Relaxed structures: Rh(111) on KCl(001) (rock salt structure)

The metal film is strained to fit the substrate, and the learned potential PET-MAD placed it. DFT then relaxed the substrate's upper half and the film's two nearest planes, with the rest of the film rigid.

The substrate's slab alone (15 Cl and 15 K atoms), relaxed in r2SCAN+rVV10:
30
Lattice="4.4089 8.8178 0 -8.8178 4.4089 0 0 0 26.772" pbc="T T F"
Cl 0 0 5.5
K -2.203 2.204 5.518
Cl -4.409 4.409 5.5
Cl 0 4.409 5.5
K -6.612 6.613 5.518
K -2.203 6.613 5.518
K 2.206 6.613 5.518
Cl -4.409 8.818 5.5
Cl 0 8.818 5.5
K -2.203 11.022 5.518
K 0 0 8.635
Cl -2.204 2.204 8.635
K -4.409 4.409 8.635
K 0 4.409 8.635
Cl -6.613 6.613 8.635
Cl -2.204 6.613 8.635
Cl 2.204 6.613 8.635
K -4.409 8.818 8.635
K 0 8.818 8.635
Cl -2.204 11.022 8.635
K -2.205 2.204 11.749
K -6.614 6.613 11.749
K -2.205 6.613 11.749
K 2.204 6.613 11.749
K -2.205 11.022 11.749
Cl 0 0 11.773
Cl -4.409 4.409 11.773
Cl 0 4.409 11.773
Cl -4.409 8.818 11.773
Cl 0 8.818 11.773

The strained film alone (60 Rh atoms), relaxed in r2SCAN+rVV10:
60
Lattice="4.4089 8.8178 0 -8.8178 4.4089 0 0 0 26.772" pbc="T T F"
Rh -1.85 1.328 14.182
Rh 0.795 2.209 14.182
Rh -3.907 3.091 14.182
Rh -1.262 3.973 14.182
Rh -5.965 4.855 14.182
Rh 1.383 4.855 14.182
Rh -3.32 5.737 14.182
Rh -0.674 6.618 14.182
Rh -5.377 7.5 14.182
Rh 1.971 7.5 14.182
Rh -2.732 8.382 14.182
Rh -0.086 9.264 14.182
Rh -4.789 10.145 14.182
Rh -2.144 11.027 14.182
Rh -4.201 12.791 14.182
Rh -0.763 2.476 16.309
Rh -5.465 3.358 16.309
Rh -2.82 4.24 16.309
Rh -7.523 5.121 16.309
Rh -0.175 5.121 16.309
Rh -4.878 6.003 16.309
Rh 2.471 6.003 16.309
Rh -2.232 6.885 16.309
Rh -6.935 7.767 16.309
Rh 0.413 7.767 16.309
Rh -4.29 8.649 16.309
Rh 3.059 8.649 16.309
Rh -1.644 9.53 16.309
Rh 1.001 10.412 16.309
Rh -3.702 11.294 16.309
Rh -0.264 0.98 18.421
Rh -2.321 2.744 18.421
Rh -7.024 3.626 18.421
Rh 0.324 3.626 18.421
Rh -4.379 4.507 18.421
Rh -1.733 5.389 18.421
Rh -6.436 6.271 18.421
Rh 0.912 6.271 18.421
Rh -3.791 7.153 18.421
Rh 3.557 7.153 18.421
Rh -1.146 8.034 18.421
Rh -5.849 8.916 18.421
Rh 1.5 8.916 18.421
Rh -3.203 9.798 18.421
Rh -0.558 10.68 18.421
Rh -1.832 1.274 20.608
Rh 0.814 2.156 20.608
Rh -3.889 3.038 20.608
Rh -1.244 3.92 20.608
Rh -5.947 4.801 20.608
Rh 1.402 4.801 20.608
Rh -3.301 5.683 20.608
Rh -0.656 6.565 20.608
Rh -5.359 7.447 20.608
Rh 1.99 7.447 20.608
Rh -2.713 8.328 20.608
Rh -0.068 9.21 20.608
Rh -4.771 10.092 20.608
Rh -2.125 10.974 20.608
Rh -4.183 12.737 20.608
